Relaxed structures from a DFT study of an O vacancy near the interface of orthorhombic Hf0.5Zr0.5O2(100) on amorphous SiO2

They can include metastable forms and reference structures, such as a clean host or a free molecule. Learned potentials proposed many of the starting structures, and made any amorphous part.

A reaction's end (HHf25O173Si37Zr25, net moment 1 μB), relaxed in r2SCAN:
261
Lattice="11.3069 0 0 0.0483 11.343 0 0 0 25.8547" pbc="T T T"
O 11.192 10.26 0.019
O 6.738 1.051 0.112
O 2.863 6.002 0.114
O 9.307 1.849 0.241
O 4.928 7.659 0.233
O 0.347 6.768 0.28
O 7.256 8.835 0.268
O 4.884 4.114 0.38
O 2.447 10.924 0.367
Zr 2.418 1.833 0.948
Zr 9.11 4.098 0.925
Hf 1.092 4.969 0.944
Hf 3.548 9.305 1.077
Zr 11.291 8.589 1.17
Hf 5.913 2.764 1.327
Zr 4.629 5.835 1.273
Zr 6.832 10.702 1.267
Hf 10.462 0.596 1.424
Hf 8.228 7.38 1.39
O 8.796 10.721 1.73
O 4.255 1.582 1.765
O 10.913 3.672 1.813
O 6.582 6.186 1.842
O 1.854 8.43 1.877
O 7.68 3.309 2.403
O 2.021 3.396 2.439
O 5.327 10.073 2.41
O 0.931 1.075 2.454
O 9.912 7.912 2.545
O 3.185 5.572 2.635
O 8.886 5.596 2.579
O 6.486 1.017 2.721
O 4.152 7.909 2.672
O 11.034 10.22 2.679
O 0.688 6.113 2.925
O 5.28 4.017 2.987
O 7.489 8.639 2.98
O 3.009 10.71 3.017
O 9.777 1.61 3.091
Zr 4.601 0.501 3.617
Zr 0.255 2.841 3.612
Zr 7.049 5.106 3.64
Zr 2.413 7.317 3.625
Zr 9.265 9.679 3.72
Hf 7.945 1.803 4.009
Hf 3.424 4.069 4.009
Hf 10.296 6.288 4.014
Hf 5.651 8.578 3.969
Hf 1.252 10.869 3.98
O 3.483 1.976 4.444
O 10.323 4.227 4.51
O 5.815 6.514 4.469
O 1.243 8.782 4.503
O 8.082 11.088 4.512
O 0.498 1.27 5.029
O 5.057 10.327 5.033
O 7.29 3.546 5.05
O 2.75 5.801 5.118
O 9.568 8.078 5.06
O 1.67 3.548 5.233
O 8.464 5.818 5.235
O 6.169 1.287 5.315
O 3.944 8.069 5.282
O 10.713 10.367 5.276
O 4.678 4.242 5.712
O 0.18 6.51 5.72
O 6.957 8.797 5.687
O 2.469 11.069 5.717
O 9.158 2.002 5.752
Zr 2.298 1.792 6.288
Zr 9.097 4.072 6.304
Zr 4.574 6.332 6.293
Zr 0.063 8.621 6.289
Zr 6.843 10.882 6.292
Hf 10.355 0.616 6.613
Hf 8.121 7.418 6.612
Hf 3.64 9.667 6.627
Hf 5.856 2.866 6.657
Hf 1.356 5.125 6.664
O 6.427 6.224 7.128
O 1.915 8.537 7.143
O 4.127 1.738 7.178
O 10.935 3.972 7.172
O 8.678 10.805 7.158
O 0.815 1.123 7.609
O 7.618 3.428 7.73
O 3.136 5.648 7.701
O 9.889 7.944 7.665
O 5.395 10.222 7.665
O 1.975 3.388 7.942
O 8.781 5.68 7.884
O 4.263 7.972 7.898
O 11.032 10.216 7.857
O 6.508 1.161 7.958
O 9.749 1.738 8.413
O 5.243 3.955 8.423
O 0.741 6.257 8.367
O 7.505 8.542 8.353
O 3.042 10.812 8.386
Zr 6.943 5.213 8.945
Zr 2.485 7.428 8.906
Zr 9.2 9.751 8.918
Zr 4.733 0.637 8.975
Zr 0.155 2.867 8.954
Hf 10.207 6.416 9.228
Hf 1.202 10.85 9.18
Hf 3.431 4.036 9.331
Hf 5.695 8.698 9.309
Hf 7.91 1.912 9.354
O 5.677 6.599 9.718
O 1.2 8.783 9.685
O 10.339 4.356 9.881
O 8.151 11.242 9.89
O 3.521 1.981 9.963
O 0.628 1.236 10.145
O 2.709 5.808 10.275
O 9.608 8.155 10.273
O 5.136 10.453 10.268
O 7.295 3.698 10.449
O 10.674 10.43 10.417
O 8.418 5.963 10.459
O 6.157 1.466 10.637
O 1.607 3.542 10.627
O 3.868 8.197 10.597
O 6.997 8.924 10.974
O 9.182 2.19 11.092
O 4.635 4.306 11.06
O 11.332 6.528 11.096
O 2.271 10.863 11.157
Zr 4.435 6.397 11.477
Zr 0.124 8.698 11.47
Zr 2.198 1.601 11.576
Zr 9.053 4.248 11.562
Zr 6.745 10.965 11.676
Hf 10.064 0.495 11.789
Hf 1.215 5.14 11.839
Hf 8.227 7.558 11.872
Hf 5.892 3.059 12.134
O 6.373 6.376 12.19
Hf 3.335 9.54 12.334
O 1.798 8.286 12.37
O 8.485 11.062 12.543
O 10.883 3.997 12.616
O 0.422 1.431 12.662
O 2.861 5.872 12.864
O 9.903 8.171 12.94
O 3.517 1.049 12.995
O 11.008 10.333 12.995
O 8.787 5.814 13.057
O 5.158 10.396 13.12
O 6.115 1.281 13.159
O 1.82 3.361 13.329
O 7.425 3.828 13.272
O 4.584 7.701 13.258
Si 0.047 2.725 13.612
O 4.51 3.504 13.57
Si 6.095 7.232 13.612
O 7.279 8.283 13.569
Si 4.823 0.52 13.813
O 0.744 5.975 13.991
Si 10.321 9.311 14.044
Si 7.803 5.159 14.197
H 0.076 6.642 14.199
O 2.675 9.934 14.208
Si 3.122 3.557 14.371
Si 2.339 6.229 14.405
O 6.477 6.024 14.665
O 0.276 8.691 14.86
O 9.17 9.671 15.112
O 2.905 4.953 15.198
Si 1.838 9.036 15.234
O 2.528 7.545 15.283
O 4.796 0.698 15.438
O 2.924 2.407 15.488
O 8.693 5.018 15.543
Si 11.185 1.98 15.837
O 0.294 0.398 15.897
O 9.605 1.966 16.283
Si 4.155 1.883 16.382
O 9.453 7.433 16.445
O 5.153 3.167 16.577
Si 9.151 9.03 16.614
O 1.692 9.701 16.721
Si 9.402 5.848 16.76
O 0.667 2.857 16.978
O 10.864 5.195 17.005
Si 0.441 10.667 17.123
O 7.579 3.084 17.428
O 7.715 9.215 17.38
O 10.372 9.8 17.372
Si 8.907 2.245 17.714
Si 6.112 3.578 17.818
O 3.684 1.458 17.883
Si 11.243 3.917 17.957
O 6.152 5.159 18.213
O 8.689 5.608 18.172
O 0.613 0.194 18.479
O 8.519 0.883 18.49
O 9.948 3.145 18.579
Si 7.059 8.979 18.872
O 5.612 2.72 19.096
Si 7.379 5.863 19.053
O 0.847 4.378 19.19
O 5.45 9.067 19.185
O 7.358 7.451 19.277
Si 4.266 1.862 19.36
O 1.357 6.932 19.638
O 7.755 10.082 19.826
Si 8.546 0.117 19.914
O 0.717 9.443 19.883
Si 0.333 10.994 19.973
O 4.661 0.507 20.119
Si 1.24 5.459 20.303
O 10.092 11.117 20.342
O 3.334 2.687 20.417
O 7.516 5.158 20.491
Si 1.575 8.269 20.529
O 3.128 8.721 20.51
Si 4.733 8.799 20.637
O 2.686 5.134 20.923
O 1.089 0.448 21.107
O 7.969 1.083 21.059
O 5.128 4.39 21.226
Si 3.612 3.939 21.445
O 5.271 7.449 21.357
O 0.216 5.535 21.569
Si 4.722 0.167 21.706
Si 6.62 4.665 21.741
O 5.143 9.949 21.707
O 0.942 8.002 22.005
O 7.271 3.314 22.306
O 3.318 0.406 22.416
Si 7.283 1.711 22.355
O 5.796 1.095 22.475
Si 1.742 0.654 22.558
Si 0.427 6.641 22.754
O 6.515 5.789 22.903
Si 5.487 7.043 22.914
O 3.4 3.704 23.042
O 1.439 2.137 23.137
O 4.091 6.718 23.641
O 10.386 6.726 23.641
O 8.116 1.375 23.716
O 1.24 10.928 23.658
O 1.616 6.281 23.773
O 6.183 8.246 23.764
Si 2.535 2.861 24.131
Si 2.812 6.97 24.639
O 3.334 1.745 24.967
Si 7.937 1.88 25.226
Si 10.191 6.424 25.242
O 2.646 8.491 25.163
Si 1.143 11.095 25.249
Si 5.873 8.686 25.269
O 1.873 3.584 25.482
O 10.689 4.781 25.508
O 7.449 3.383 25.598
O 5.202 10.112 25.645
O 0.594 1.22 25.773
O 8.642 5.88 25.806
O 9.682 7.969 25.835

A reaction's end (HHf25O173Si37Zr25, net moment 1 μB), relaxed in r2SCAN:
261
Lattice="11.3069 0 0 0.0483 11.343 0 0 0 25.8547" pbc="T T T"
O 11.186 10.26 0.038
O 2.876 5.99 0.144
O 6.712 1.072 0.199
O 4.954 7.638 0.213
O 7.273 8.836 0.229
O 9.296 1.897 0.313
O 0.358 6.776 0.282
O 4.853 4.101 0.414
O 2.45 10.903 0.364
Zr 2.417 1.845 0.949
Hf 1.096 4.973 0.948
Zr 9.111 4.129 0.967
Hf 3.559 9.271 1.017
Zr 11.293 8.59 1.184
Zr 4.642 5.834 1.295
Zr 6.829 10.678 1.279
Hf 10.465 0.611 1.446
Hf 5.9 2.783 1.39
Hf 8.229 7.396 1.381
O 8.797 10.747 1.738
O 4.24 1.597 1.779
O 10.918 3.696 1.839
O 6.6 6.189 1.844
O 1.868 8.443 1.855
O 2.028 3.418 2.437
O 5.3 10.093 2.393
O 0.938 1.097 2.466
O 7.689 3.326 2.453
O 9.899 7.935 2.546
O 8.899 5.619 2.582
O 4.165 7.919 2.643
O 3.195 5.595 2.658
O 11.04 10.237 2.689
O 6.475 1.027 2.761
O 0.696 6.152 2.92
O 7.474 8.698 2.938
O 5.285 4.048 3.011
O 3.002 10.736 3.05
O 9.791 1.62 3.12
Zr 4.585 0.518 3.627
Zr 0.264 2.863 3.626
Zr 2.427 7.348 3.616
Zr 7.065 5.131 3.659
Zr 9.269 9.71 3.721
Hf 7.948 1.825 4.031
Hf 3.426 4.098 4.028
Hf 10.31 6.318 4.016
Hf 5.647 8.609 3.958
Hf 1.253 10.898 3.994
O 3.496 2.009 4.464
O 10.336 4.257 4.514
O 5.823 6.551 4.458
O 1.242 8.806 4.492
O 8.092 11.111 4.521
O 5.07 10.356 5.035
O 0.512 1.303 5.057
O 7.297 3.576 5.072
O 2.755 5.839 5.125
O 9.576 8.11 5.051
O 1.68 3.58 5.236
O 8.474 5.849 5.219
O 6.189 1.315 5.345
O 3.946 8.107 5.259
O 10.72 10.402 5.284
O 4.685 4.275 5.72
O 0.185 6.54 5.719
O 6.968 8.828 5.663
O 2.473 11.103 5.734
O 9.174 2.032 5.767
Zr 2.315 1.829 6.302
Zr 9.117 4.104 6.306
Zr 4.584 6.371 6.288
Zr 0.081 8.655 6.283
Zr 6.862 10.911 6.297
Hf 10.381 0.657 6.631
Hf 8.132 7.453 6.593
Hf 3.657 9.705 6.623
Hf 5.87 2.901 6.671
Hf 1.375 5.164 6.665
O 6.442 6.252 7.104
O 1.939 8.569 7.123
O 4.141 1.763 7.193
O 10.961 3.997 7.171
O 8.698 10.854 7.157
O 9.901 7.986 7.644
O 0.844 1.164 7.653
O 7.641 3.458 7.728
O 3.158 5.689 7.702
O 5.409 10.266 7.67
O 8.795 5.72 7.847
O 2.005 3.428 7.939
O 4.293 8.01 7.871
O 11.053 10.255 7.857
O 6.527 1.199 7.978
O 0.766 6.303 8.349
O 7.523 8.591 8.322
O 9.78 1.77 8.436
O 5.255 3.984 8.426
O 3.062 10.835 8.398
Zr 6.964 5.25 8.921
Zr 2.516 7.479 8.89
Zr 9.215 9.787 8.906
Zr 4.753 0.672 8.983
Zr 0.192 2.926 8.971
Hf 10.222 6.47 9.186
Hf 1.221 10.893 9.189
Hf 3.439 4.082 9.349
Hf 5.718 8.747 9.298
Hf 7.945 1.948 9.353
O 5.719 6.646 9.685
O 1.223 8.832 9.656
O 10.323 4.4 9.814
O 8.183 11.28 9.89
O 3.516 2.004 9.99
O 0.594 1.272 10.216
O 9.629 8.204 10.242
O 2.756 5.872 10.264
O 5.163 10.496 10.276
O 7.33 3.736 10.419
O 8.436 6.02 10.414
O 10.7 10.454 10.411
O 6.186 1.5 10.636
O 1.614 3.607 10.613
O 3.91 8.246 10.552
O 7.042 8.976 10.95
O 0.031 6.604 11.02
O 4.678 4.329 11.057
O 9.195 2.23 11.151
O 2.261 10.902 11.165
Zr 9.081 4.315 11.505
Zr 4.496 6.447 11.454
Zr 0.162 8.724 11.46
Zr 2.2 1.642 11.567
Zr 6.802 11.002 11.674
Hf 10.149 0.519 11.763
Hf 1.276 5.327 11.848
Hf 8.277 7.607 11.849
Hf 5.946 3.079 12.103
O 6.428 6.424 12.166
O 1.86 8.275 12.295
Hf 3.39 9.559 12.306
O 10.918 4.047 12.501
O 8.551 11.165 12.541
O 0.337 1.601 12.801
O 3.047 5.874 12.841
O 9.925 8.258 12.899
O 3.55 1.067 12.958
O 8.823 5.86 13.012
O 11.057 10.389 13.01
O 5.207 10.428 13.089
O 6.162 1.302 13.153
O 2.025 3.375 13.2
O 7.5 3.848 13.215
O 4.658 7.8 13.187
O 7.332 8.344 13.545
Si 0.376 3.058 13.557
O 4.642 3.487 13.609
Si 6.146 7.295 13.579
Si 4.856 0.545 13.781
O 0.844 5.87 13.799
Si 7.836 5.191 14.138
Si 10.392 9.326 14.054
O 2.735 9.907 14.177
Si 2.327 6.158 14.335
Si 3.249 3.565 14.373
O 6.528 6.074 14.625
H 10.418 2.072 14.829
O 0.35 8.716 14.843
O 2.958 4.928 15.185
O 2.6 7.477 15.196
Si 1.925 8.953 15.181
O 9.258 9.653 15.165
O 4.788 0.687 15.408
O 2.886 2.382 15.43
O 8.702 4.938 15.478
O 0.269 0.154 15.968
Si 10.789 1.538 16.163
Si 4.101 1.842 16.347
O 9.458 7.344 16.388
O 5.057 3.162 16.52
Si 9.226 8.935 16.636
Si 9.392 5.766 16.702
O 1.848 9.537 16.713
O 9.357 1.261 16.85
O 0.348 2.615 17.016
O 10.808 5.048 17.018
Si 0.57 10.412 17.172
O 7.487 3.056 17.349
O 7.804 9.158 17.437
O 10.5 9.562 17.442
Si 6.019 3.588 17.744
O 3.651 1.405 17.85
Si 8.618 2.127 17.997
Si 11.065 3.777 18
O 6.087 5.167 18.125
O 8.631 5.556 18.096
O 0.89 11.301 18.494
O 9.745 3.084 18.674
Si 7.075 8.894 18.894
O 7.905 1.066 18.964
O 5.513 2.77 19.039
Si 7.333 5.795 18.992
O 0.717 4.242 19.204
O 5.457 9.018 19.165
Si 4.231 1.834 19.325
O 7.329 7.363 19.296
O 1.221 6.843 19.623
O 7.768 9.923 19.928
Si 0.303 10.916 19.955
O 10.049 11.217 19.96
Si 8.424 0.018 20.075
O 4.707 0.514 20.104
O 0.555 9.341 20.064
Si 1.151 5.359 20.281
O 3.264 2.618 20.382
O 7.456 5.017 20.395
O 3.073 8.626 20.364
Si 1.528 8.163 20.524
Si 4.675 8.736 20.584
O 2.63 5.066 20.839
O 0.919 0.411 21.147
O 5.064 4.318 21.205
O 5.211 7.401 21.336
Si 3.545 3.878 21.404
O 8.089 0.675 21.484
O 0.193 5.426 21.6
Si 4.662 0.131 21.684
Si 6.579 4.552 21.669
O 5.011 9.897 21.67
O 1.056 7.853 22.045
O 7.228 3.17 22.179
O 3.23 0.409 22.322
O 5.732 1.005 22.524
Si 7.237 1.589 22.469
Si 1.661 0.633 22.553
O 6.512 5.705 22.814
Si 0.457 6.527 22.781
Si 5.483 6.965 22.879
O 3.325 3.663 23
O 1.363 2.112 23.143
O 4.105 6.625 23.638
O 10.411 6.696 23.647
O 6.188 8.168 23.732
O 1.224 10.903 23.676
O 1.628 6.149 23.819
O 8.053 1.412 23.851
Si 2.478 2.838 24.117
Si 2.828 6.902 24.633
O 3.288 1.723 24.944
O 2.674 8.44 25.117
Si 5.892 8.659 25.229
Si 7.906 1.917 25.34
Si 10.2 6.426 25.251
Si 1.136 11.091 25.264
O 1.856 3.578 25.477
O 10.686 4.784 25.533
O 5.217 10.086 25.602
O 7.415 3.42 25.683
O 0.587 1.216 25.788
O 8.643 5.893 25.806
O 9.695 7.973 25.832

A reaction's end (HHf25O173Si37Zr25, net moment 1 μB), relaxed in r2SCAN:
261
Lattice="11.3069 0 0 0.0483 11.343 0 0 0 25.8547" pbc="T T T"
O 11.193 10.26 0.02
O 6.742 1.05 0.114
O 2.867 6.001 0.114
O 9.309 1.852 0.247
O 4.935 7.655 0.232
O 0.352 6.77 0.28
O 7.259 8.836 0.267
O 4.883 4.111 0.387
O 2.448 10.922 0.37
Zr 9.11 4.099 0.931
Hf 1.094 4.971 0.949
Zr 2.417 1.833 0.952
Hf 3.549 9.301 1.073
Zr 11.29 8.589 1.172
Hf 5.914 2.762 1.332
Zr 4.63 5.833 1.276
Zr 6.831 10.7 1.27
Hf 10.461 0.597 1.429
Hf 8.227 7.378 1.39
O 8.795 10.725 1.733
O 4.253 1.581 1.769
O 10.914 3.672 1.819
O 6.584 6.183 1.844
O 1.854 8.429 1.873
O 7.68 3.308 2.409
O 2.019 3.394 2.447
O 5.322 10.074 2.409
O 0.929 1.075 2.461
O 9.908 7.912 2.544
O 3.183 5.569 2.637
O 8.886 5.593 2.58
O 6.483 1.016 2.727
O 4.151 7.906 2.666
O 11.033 10.22 2.681
O 0.686 6.114 2.924
O 5.278 4.014 2.994
O 7.485 8.643 2.975
O 3.005 10.71 3.025
O 9.777 1.61 3.099
Zr 4.595 0.501 3.621
Zr 0.252 2.84 3.619
Zr 7.047 5.103 3.644
Zr 2.413 7.316 3.624
Zr 9.262 9.68 3.721
Hf 7.942 1.802 4.018
Hf 3.422 4.066 4.015
Hf 10.294 6.286 4.016
Hf 5.646 8.578 3.966
Hf 1.248 10.87 3.985
O 3.479 1.974 4.453
O 10.324 4.225 4.519
O 5.812 6.514 4.468
O 1.236 8.781 4.5
O 8.077 11.087 4.514
O 0.494 1.27 5.042
O 5.052 10.326 5.034
O 7.287 3.543 5.058
O 2.745 5.799 5.119
O 9.564 8.076 5.054
O 1.669 3.544 5.247
O 8.462 5.814 5.23
O 6.166 1.286 5.327
O 3.936 8.069 5.273
O 10.707 10.37 5.279
O 4.674 4.239 5.719
O 0.177 6.505 5.721
O 6.953 8.797 5.682
O 2.46 11.069 5.724
O 9.155 1.999 5.763
Zr 2.291 1.789 6.299
Zr 9.094 4.069 6.311
Zr 4.564 6.331 6.295
Zr 0.062 8.617 6.286
Zr 6.838 10.88 6.294
Hf 10.356 0.618 6.626
Hf 8.112 7.411 6.603
Hf 3.634 9.663 6.625
Hf 5.846 2.867 6.671
Hf 1.35 5.122 6.674
O 6.42 6.214 7.121
O 1.912 8.536 7.139
O 4.12 1.73 7.187
O 10.931 3.965 7.19
O 8.672 10.813 7.162
O 0.815 1.122 7.635
O 7.609 3.423 7.738
O 3.13 5.646 7.707
O 9.878 7.941 7.652
O 5.386 10.224 7.666
O 8.771 5.674 7.872
O 4.261 7.968 7.884
O 11.027 10.211 7.851
O 6.505 1.156 7.977
O 1.969 3.388 7.972
O 7.495 8.543 8.338
O 9.747 1.741 8.438
O 5.222 3.941 8.442
O 0.734 6.257 8.364
O 3.039 10.804 8.392
Zr 6.928 5.211 8.944
Zr 2.487 7.42 8.909
Zr 9.192 9.737 8.905
Zr 4.722 0.638 8.978
Zr 0.16 2.871 8.985
Hf 10.195 6.411 9.212
Hf 1.198 10.832 9.184
Hf 5.684 8.695 9.303
Hf 7.909 1.914 9.365
Hf 3.407 4.036 9.376
O 5.674 6.598 9.705
O 1.194 8.772 9.675
O 10.321 4.345 9.888
O 8.185 11.252 9.915
O 3.49 1.963 9.988
O 0.579 1.209 10.183
O 9.594 8.146 10.247
O 2.697 5.813 10.289
O 5.138 10.456 10.265
O 8.403 5.963 10.437
O 10.675 10.389 10.395
O 7.296 3.699 10.461
O 6.151 1.465 10.646
O 3.87 8.199 10.573
O 1.582 3.532 10.699
O 6.998 8.939 10.956
O 9.159 2.189 11.149
O 4.638 4.29 11.077
O 11.289 6.524 11.076
O 2.262 10.857 11.163
Zr 4.42 6.399 11.483
Zr 0.117 8.662 11.471
Zr 2.174 1.579 11.573
Zr 9.051 4.262 11.554
Hf 10.071 0.456 11.73
Zr 6.729 10.964 11.671
Hf 1.181 5.225 11.95
Hf 8.22 7.56 11.854
Hf 5.909 3.065 12.144
O 6.36 6.377 12.184
O 1.808 8.244 12.329
Hf 3.337 9.51 12.344
O 8.488 11.074 12.544
O 0.329 1.473 12.721
O 10.81 3.917 12.722
O 2.952 5.839 12.878
O 9.865 8.21 12.903
O 3.509 1.068 13
O 8.771 5.828 13.024
O 11.007 10.334 12.966
O 5.152 10.412 13.108
O 6.122 1.281 13.165
O 4.594 7.752 13.224
O 7.46 3.821 13.286
O 1.879 3.318 13.374
O 7.273 8.302 13.546
O 4.562 3.501 13.616
Si 6.091 7.25 13.597
H 9.158 1.327 13.745
Si 0.274 2.808 13.653
Si 4.818 0.531 13.809
O 0.763 5.875 13.862
Si 10.312 9.313 14.028
Si 7.814 5.181 14.187
O 2.666 9.907 14.194
Si 3.191 3.58 14.428
Si 2.246 6.179 14.386
O 6.484 6.044 14.653
O 0.255 8.748 14.868
O 9.156 9.693 15.092
O 2.912 4.956 15.23
Si 1.823 9.001 15.222
O 2.487 7.511 15.253
O 4.8 0.688 15.438
O 2.937 2.402 15.511
O 8.709 5.038 15.526
O 0.319 0.421 15.898
Si 11.174 1.98 15.86
O 9.59 1.97 16.262
Si 4.168 1.863 16.397
O 9.444 7.463 16.455
O 5.154 3.158 16.581
Si 9.15 9.058 16.598
Si 9.419 5.877 16.737
O 1.708 9.694 16.709
O 0.664 2.881 16.957
O 10.876 5.221 17.005
Si 0.463 10.662 17.11
O 7.578 3.095 17.412
O 7.716 9.253 17.373
O 10.372 9.833 17.353
Si 8.899 2.256 17.708
Si 6.113 3.588 17.816
O 3.704 1.44 17.898
Si 11.244 3.944 17.948
O 8.693 5.611 18.144
O 6.153 5.169 18.202
O 0.644 0.188 18.469
O 8.517 0.897 18.485
O 9.955 3.15 18.557
Si 7.069 8.993 18.864
Si 7.389 5.873 19.031
O 5.624 2.73 19.098
O 0.85 4.38 19.189
O 5.462 9.082 19.19
O 7.369 7.462 19.253
Si 4.286 1.861 19.371
O 1.37 6.933 19.64
O 7.773 10.088 19.826
Si 8.557 0.126 19.91
O 0.715 9.442 19.886
Si 0.35 10.998 19.964
O 4.692 0.513 20.134
Si 1.247 5.46 20.303
O 10.11 11.144 20.323
O 3.347 2.684 20.422
O 7.52 5.166 20.472
Si 1.583 8.272 20.529
O 3.134 8.732 20.508
Si 4.74 8.806 20.638
O 2.689 5.128 20.925
O 1.109 0.444 21.104
O 7.978 1.087 21.058
O 5.133 4.396 21.226
Si 3.621 3.939 21.45
O 5.274 7.452 21.354
O 0.221 5.538 21.567
Si 4.738 0.169 21.721
Si 6.63 4.673 21.727
O 5.15 9.949 21.717
O 0.952 8.002 22.006
O 7.28 3.32 22.292
O 3.331 0.411 22.423
Si 7.296 1.718 22.356
O 5.813 1.094 22.491
Si 1.753 0.655 22.559
Si 0.434 6.642 22.754
O 6.53 5.795 22.891
Si 5.495 7.043 22.91
O 3.409 3.703 23.046
O 1.446 2.138 23.136
O 4.101 6.712 23.64
O 10.393 6.725 23.642
O 8.13 1.389 23.718
O 1.247 10.931 23.66
O 1.625 6.278 23.771
O 6.188 8.246 23.763
Si 2.539 2.862 24.135
Si 2.821 6.966 24.637
O 3.335 1.745 24.973
Si 7.94 1.883 25.231
Si 10.195 6.424 25.243
O 2.657 8.488 25.158
Si 5.877 8.684 25.268
Si 1.144 11.096 25.251
O 1.876 3.584 25.485
O 10.691 4.781 25.514
O 7.448 3.384 25.605
O 5.204 10.109 25.645
O 0.595 1.22 25.778
O 8.644 5.88 25.806
O 9.684 7.968 25.835
